Relaxed structures from a DFT study of interstitial O near the interface of amorphous HfO2 on amorphous In3GaZn2O8

They can include metastable forms and reference structures, such as a clean host or a free molecule. Learned potentials proposed many of the starting structures, and made any amorphous part.

A periodic cell (Ga20Hf80In60O321Zn40, charge +1, net moment 1 μB), relaxed in HSE06:
521
Lattice="11 11 0 -11 11 0 0 0 26.6804" pbc="T T T"
O 4.332 5.795 0.332
In 1.706 9.248 0.257
O 4.335 16.778 0.324
In 1.707 20.247 0.268
O -5.967 11.034 0.531
O 5.024 11.06 0.533
Ga 0.832 4.083 0.748
O -7.533 8.291 0.716
O 3.464 8.296 0.716
Ga 0.819 15.085 0.753
O -0.493 5.399 0.917
O -0.505 16.402 0.928
In -1.352 1.833 0.957
In -1.37 12.834 0.952
O 0.403 7.789 1.114
Zn -5.951 12.893 1.092
Zn 5.034 12.921 1.103
O 0.4 18.792 1.122
O -3.981 5.324 1.423
Zn -4.102 7.41 1.417
Zn 6.894 7.418 1.431
O -3.979 16.328 1.436
O -3.576 9.669 1.46
O 7.423 9.672 1.461
O -2.147 7.359 1.569
O -2.152 18.369 1.573
In -1.403 9.407 1.784
In -1.401 20.411 1.799
O 0.592 2.6 1.909
In 4.828 9.534 1.936
O 0.678 10.222 1.888
In -9.109 11.95 1.929
In 1.881 11.95 1.914
O 0.582 13.598 1.913
O 0.687 21.222 1.904
O 1.933 5.064 1.978
In -6.166 9.524 1.955
O 1.927 16.078 1.965
In 3.653 6.54 2.111
In 3.647 17.536 2.096
Zn 7.202 11.465 2.176
In -2.116 5.276 2.341
Zn -3.799 11.424 2.263
Ga 0.722 6.463 2.393
O -7.455 13.168 2.421
O 3.531 13.173 2.417
Zn -5.085 15.14 2.419
In -2.116 16.295 2.365
Ga 0.72 17.471 2.408
O -1.782 11.424 2.477
O 9.22 11.427 2.483
O -4.583 13.291 2.514
O 6.427 13.315 2.507
Zn 5.928 15.16 2.451
O -1.842 3.218 2.776
O -5.634 7.635 2.752
O 5.365 7.652 2.767
O -1.846 14.229 2.78
O -7.9 10.422 2.929
O 3.088 10.421 2.914
Zn 3.013 3.827 3.278
O 2.103 7.365 3.264
Zn 3 14.834 3.259
O 2.11 18.369 3.27
O 4.596 5.047 3.444
O 4.584 16.052 3.447
O -5.236 10.708 3.534
O 5.747 10.759 3.485
O -0.511 5.963 3.652
In 1.504 9.259 3.678
O -0.519 17.001 3.669
In 1.516 20.26 3.699
Zn -6.775 11.868 3.812
Zn 4.177 11.872 3.821
O -0.771 9.105 3.875
O -0.76 20.123 3.897
In -0.016 3.398 3.986
Zn -3.258 13.444 3.96
Zn 7.746 13.421 3.97
In -0.024 14.361 4.003
O -3.118 5.638 4.233
O 0.638 1.316 4.293
O 0.622 12.299 4.313
O -3.11 16.655 4.256
In -1.087 11.123 4.515
In 9.932 11.141 4.526
In -5.258 6.597 4.65
In 5.755 6.584 4.664
In -1.791 7.392 4.653
O 1.826 14.992 4.75
In -1.779 18.417 4.692
O 1.847 3.955 4.788
O -3.748 8.107 4.868
O 7.254 8.111 4.881
O -3.018 11.686 4.938
O 8.008 11.685 4.969
In 6.562 9.961 5.215
In -4.393 9.946 5.312
O 3.43 12.329 5.481
O -7.504 12.356 5.479
O -1.196 3.728 5.639
O 3.808 6.906 5.669
O -9.184 9.303 5.75
O 1.788 9.282 5.728
O -3.938 14.105 5.678
O 7.062 14.095 5.691
O -1.209 14.7 5.657
O 3.808 17.918 5.683
Ga -2.93 4.663 5.846
Ga -2.916 15.668 5.856
In 2.599 5.262 6.218
In -9.45 12.208 6.192
In 2.583 16.263 6.192
O -4.705 5.526 6.334
O -6.291 9.722 6.322
O 4.679 9.704 6.316
In 1.485 12.144 6.25
O -4.705 16.501 6.351
O -1.14 7.917 6.539
Ga -7.681 8.479 6.509
Ga 3.292 8.466 6.495
O -0.396 11.036 6.529
O 10.69 11.07 6.545
O -1.098 18.958 6.571
Zn 5.488 14.609 6.848
Ga -6.75 11.427 6.89
Ga 4.207 11.418 6.887
In -3.386 12.435 6.936
Zn -5.512 14.592 6.855
Zn 0.264 9.173 6.96
In 7.584 12.407 6.977
Zn 0.313 20.21 7.027
O 7.202 10.362 7.129
O -3.6 10.376 7.199
O -5.444 12.583 7.407
O 5.512 12.593 7.393
O 3.812 4.235 7.498
O -2.227 5.317 7.461
O 1.019 5.541 7.474
O 3.814 15.27 7.474
O -2.202 16.343 7.462
O 1.004 16.507 7.466
In -0.444 4.038 7.641
In -0.45 14.974 7.673
O 0.873 2.319 7.905
Ga -1.892 7.058 7.936
O -8.287 11.346 7.881
O 2.68 11.302 7.883
O 0.815 13.256 7.928
O -1.93 2.322 8.036
Ga -1.839 18.075 7.955
Zn -4.676 6.089 8.143
O -1.953 13.311 8.083
O 2.815 8.113 8.244
Zn -4.574 16.98 8.184
O 2.784 19.142 8.254
In -0.535 0.753 8.53
In -0.718 11.576 8.572
O 7.508 7.541 8.716
O -3.498 7.578 8.727
O -4.669 15.053 8.817
O 6.312 15.109 8.783
In 6.575 9.48 8.852
O 0.451 9.754 8.851
Zn 1.466 6.739 8.978
O 8.77 9.965 8.995
Zn 1.521 17.657 8.953
O 0.471 20.79 8.951
In -3.986 9.695 9.087
O -0.623 7.008 9.275
Zn -8.823 12.987 9.34
O -0.574 18.014 9.314
Zn -5.579 12.34 9.417
Zn 5.385 12.344 9.391
Zn 2.102 12.938 9.369
In 4.307 4.484 9.532
In 2.569 9.794 9.507
In -8.286 9.856 9.492
O 4.84 10.427 9.55
In 4.304 15.466 9.518
O -6.043 10.411 9.577
In -2.989 3.415 9.704
O -1.973 10.034 9.732
O -3.722 12.203 9.741
O 7.253 12.325 9.701
O -0.972 4.218 9.778
O -5.758 6.443 9.808
O 5.277 6.425 9.829
In -2.988 14.325 9.767
O -0.977 15.222 9.797
O -7.004 13.476 9.911
O 3.96 13.468 9.895
O 2.658 5.654 10.238
O 9.112 9.8 10.24
O 2.672 16.607 10.242
Ga -0.52 8.791 10.255
Ga -0.228 19.661 10.35
O -0.765 1.097 10.533
O -0.589 12.189 10.525
O 1.288 8.018 10.693
O 2.301 11.444 10.743
O -8.735 11.475 10.713
Ga -1.212 5.906 10.768
Ga -1.215 16.862 10.797
O 1.416 18.864 10.794
In -4.019 7.072 10.961
In 7.013 7.057 11.011
O 6.547 9.073 10.98
O 1.599 2.958 11.147
O -3.009 5.287 11.129
In 3.777 7.166 11.142
O -4.382 9.09 11.133
In 3.747 18.181 11.119
O 1.634 13.951 11.196
O -3.015 16.243 11.16
O -1.856 7.664 11.321
In -2.476 11.554 11.267
In 8.271 11.729 11.354
O -1.837 18.604 11.375
O 3.529 9.127 11.549
O -7.449 9.158 11.541
In -0.426 2.995 11.572
Ga -5.853 10.132 11.567
Ga 5.113 10.112 11.563
In -0.399 14.011 11.601
O -2.526 2.778 11.774
Zn -10.295 11.363 11.821
O -2.498 13.685 11.778
Zn 0.75 11.374 11.853
In -7.456 12.917 11.933
In 3.561 12.919 11.926
O 4.007 4.06 12.125
In 2 4.776 12.081
O -0.207 9.68 12.084
O 4.03 15.048 12.144
In 2.027 15.77 12.113
O -0.089 20.605 12.131
O -0.153 5.214 12.155
O -5.594 11.886 12.23
O 5.458 11.868 12.19
O -0.134 16.202 12.185
O -5.607 6.751 12.529
O 5.416 6.748 12.55
In 1.323 8.316 12.768
Zn -2.974 4.297 12.904
Zn -2.967 15.195 12.915
In 1.391 19.284 12.875
O 8.024 10.64 13.028
O -2.953 10.675 13.035
O -0.194 1.497 13.145
O 2.596 6.583 13.145
In -1.878 8.781 13.09
In -1.824 19.776 13.108
O -0.171 12.504 13.168
O 2.636 17.562 13.207
Ga 4.952 5.092 13.275
Ga 4.95 16.109 13.284
O 5.194 9.838 13.644
O -8.393 11.996 13.559
O 2.638 12.004 13.566
O -5.798 9.853 13.671
O -0.298 7.48 13.847
O -4.627 15.093 13.799
O 6.382 15.114 13.798
O 1.222 3.921 13.93
O -0.275 18.464 13.893
Zn -5.131 8.041 13.978
Zn 5.878 8.035 14.005
O 1.242 14.921 13.964
O -3.272 7.72 14.089
O 7.744 7.76 14.107
Hf -4.637 11.416 14.222
Zn 3.365 10.357 14.341
Hf 6.354 11.388 14.25
O -1.808 4.599 14.415
Hf -0.031 5.574 14.367
Zn -7.615 10.379 14.357
O -1.815 15.588 14.425
Hf -0.025 16.549 14.397
O 2.231 8.761 14.64
Hf 1.192 2.033 14.678
O -8.729 8.757 14.715
Zn -1.202 11.736 14.722
Zn 9.801 11.731 14.739
Hf 1.204 13.02 14.694
O 4.315 5.31 15.012
O 4.332 16.297 15.038
O -5.79 12.927 15.099
O 5.22 12.915 15.094
Hf 3.125 7.002 15.347
O -10.499 10.941 15.392
O 0.503 10.955 15.398
O 8.077 11.435 15.394
O -2.921 11.464 15.393
Hf 3.157 17.977 15.402
Zn -2.71 6.724 15.58
Zn -2.709 17.715 15.578
O -0.555 2.441 15.657
O -6.086 7.973 15.68
O 4.89 7.98 15.679
O -0.541 13.451 15.67
O 1.483 5.904 15.809
Hf -5.181 14.903 15.777
Hf 5.837 14.892 15.773
O 1.49 16.904 15.847
O -0.989 5.954 16.249
O 5.85 10.748 16.179
O -5.132 10.767 16.185
O -8.543 13.384 16.224
O 2.473 13.378 16.239
O -7.878 10.729 16.303
O 3.12 10.717 16.293
O -0.995 16.941 16.265
Hf -1.743 3.873 16.439
O -4.029 5.439 16.391
O -3.522 13.81 16.393
O 7.498 13.798 16.381
O -4.048 16.452 16.39
Hf -1.75 14.859 16.451
Hf -9.621 9.737 16.69
Hf 1.372 9.737 16.69
Hf -6.652 12.22 16.854
Hf 4.339 12.216 16.853
O -3.353 7.94 17.069
O 7.644 7.937 17.071
O 2.473 7.829 17.249
Hf -5.18 8.938 17.213
Hf 5.813 8.927 17.215
Hf -3.216 11.922 17.325
Hf 7.795 11.924 17.33
O -6.341 14.395 17.343
O 4.684 14.386 17.341
O 2.509 18.825 17.301
O -0.204 8.294 17.385
O -0.195 19.291 17.386
O 0.139 4.116 17.593
Hf 0.647 6.417 17.638
O 0.134 15.117 17.613
O -1.528 10.693 17.672
O 9.478 10.692 17.671
Hf 0.64 17.412 17.663
Hf 2.02 3.32 17.909
Hf 2.01 14.319 17.918
O -1.752 2.084 18.25
O -2.358 4.66 18.22
O -1.753 13.089 18.243
O -2.368 15.661 18.227
Hf -1.955 8.816 18.349
O -5.055 12.276 18.328
O 5.949 12.269 18.323
Hf -1.954 19.815 18.347
Hf -3.915 6.026 18.356
O -5.683 7.393 18.436
O 5.31 7.393 18.442
Hf -3.916 17.024 18.358
O -6.499 9.897 18.532
O 4.5 9.899 18.533
O -3.776 10.03 18.526
O 7.225 10.03 18.522
O -9.707 10.68 18.481
O 1.29 10.679 18.48
O 2.182 5.19 18.706
O -7.637 12.893 18.68
O 3.366 12.896 18.681
O 2.181 16.183 18.72
O 0.899 2.143 19.125
O 0.9 13.139 19.133
Hf -0.51 0.574 19.236
Hf -0.514 11.574 19.235
O -5.022 15.813 19.331
O 5.986 15.812 19.334
Hf -0.94 3.688 19.437
Hf -7.381 8.149 19.392
Hf 3.633 8.158 19.419
Hf 5.246 14 19.45
Hf -0.952 14.687 19.446
O -0.305 5.891 19.504
O -2.648 7.195 19.502
Hf -5.759 14.001 19.454
O -0.315 16.886 19.516
O -2.65 18.199 19.504
O 1.523 7.739 19.76
O 1.504 18.728 19.762
O -0.978 9.5 20.001
Hf -5.104 10.701 20.039
Hf 5.896 10.705 20.035
O -0.98 20.501 20
Hf -8.498 11.684 20.093
Hf 2.498 11.689 20.095
O -4.174 13.449 20.518
O 6.827 13.442 20.517
Hf 1.537 5.794 20.634
Hf 1.531 16.791 20.646
O -1.162 1.954 20.708
O -2.279 4.507 20.734
O 3.634 6.56 20.661
O -8.28 9.72 20.744
O -6.483 12.042 20.729
O 4.517 12.042 20.727
O -1.169 12.952 20.706
O -2.286 15.512 20.742
O 3.628 17.566 20.657
O 2.721 9.732 20.755
O -5.925 9.037 20.915
O 5.068 9.035 20.914
O 0.493 4.006 21.032
O -10.357 11.197 21.006
O 0.639 11.199 21.006
O 0.487 15.002 21.039
Hf -1.692 6.35 21.141
Hf -1.699 17.354 21.148
Hf 0.711 9.088 21.197
O -6.696 14.694 21.159
O 4.302 14.694 21.151
Hf 0.71 20.085 21.197
O -3.672 10.646 21.384
O 7.321 10.642 21.387
O -8.695 12.935 21.718
O 2.302 12.936 21.721
O 0.112 6.993 21.881
O 0.107 17.991 21.89
Hf -3.518 14.497 22.004
Hf 7.489 14.496 22
Hf 0.326 2.159 22.079
O -2.948 7.615 22.102
Hf 0.319 13.157 22.081
O -2.956 18.62 22.106
Hf 4.391 5.497 22.24
Hf 4.395 16.5 22.229
O -4.588 5.217 22.39
O -4.591 16.22 22.397
O 2.258 5.644 22.536
O 2.259 16.648 22.541
Hf -7.097 9.147 22.599
Hf 3.901 9.155 22.61
Hf -2.787 9.53 22.665
Hf 8.212 9.533 22.671
Hf -6.846 13.155 22.66
Hf 4.154 13.16 22.656
O 1.965 8.573 22.828
O -0.773 9.413 22.799
O 1.963 19.572 22.826
O -0.775 20.415 22.801
O -2.141 5.366 23.078
O -6.794 11.043 23.123
O 4.21 11.052 23.126
O -2.144 16.374 23.084
O -2.114 2.624 23.288
O -6.208 7.378 23.273
O 4.793 7.385 23.278
O -4.809 13.367 23.265
O 6.194 13.369 23.266
O -2.111 13.626 23.282
O 4.035 4.055 23.644
O 4.035 15.059 23.634
O 0.6 0.689 23.722
O 0.597 11.689 23.721
O 0.422 3.259 23.816
Hf -3.731 6.591 23.8
Hf 1.348 6.874 23.821
O 0.421 14.26 23.817
Hf -3.736 17.593 23.804
Hf 1.347 17.878 23.827
O -3.718 8.651 24.263
O 7.283 8.651 24.269
O -2.386 10.918 24.252
O 8.614 10.92 24.263
Hf -1.285 4.222 24.554
O -7.792 12.83 24.565
O 3.206 12.842 24.565
Hf -1.285 15.223 24.552
Hf -0.487 10.261 24.688
Hf -3.466 12.71 24.677
Hf 7.53 12.715 24.683
Hf -0.483 21.26 24.691
O -7.252 9.209 24.846
O -0.064 5.92 24.908
O 3.747 9.222 24.852
O -4.866 11.203 24.946
O 6.139 11.2 24.95
O -0.068 16.922 24.915
O -5.24 5.815 25
O 5.754 5.818 25.007
O 2.81 6.32 25.045
O 2.808 17.314 25.047
O 0.587 8.517 25.238
O 0.591 19.518 25.242
Hf 1.17 1.915 25.257
Hf -6.875 11.122 25.266
Hf 4.128 11.138 25.268
Hf 1.165 12.916 25.258
O -2.961 3.514 25.497
O -2.58 6.253 25.481
O -2.965 14.516 25.486
O -2.588 17.256 25.49
Hf 3.852 4.357 25.61
Hf -6.509 7.399 25.585
Hf 4.487 7.408 25.589
Hf 3.839 15.346 25.599
Hf -3.703 9.897 26.066
Hf 7.306 9.892 26.065
O -0.154 0.587 26.193
O -0.404 3.135 26.206
O -1.7 9.159 26.213
O -0.16 11.589 26.19
O -0.411 14.138 26.209
O -1.695 20.16 26.217
O 2.165 3.525 26.278
Zn -4.248 4.694 26.304
O 2.156 14.521 26.286
Zn -4.228 15.712 26.308
Hf -0.972 7.12 26.359
O -5.73 14.216 26.416
O 5.266 14.197 26.383
Hf -0.975 18.12 26.368
O -8.627 11.298 26.507
O 2.367 11.301 26.499
O -4.962 8.316 26.551
O 6.034 8.325 26.558
O -3.056 11.973 26.636
O 7.942 11.974 26.655
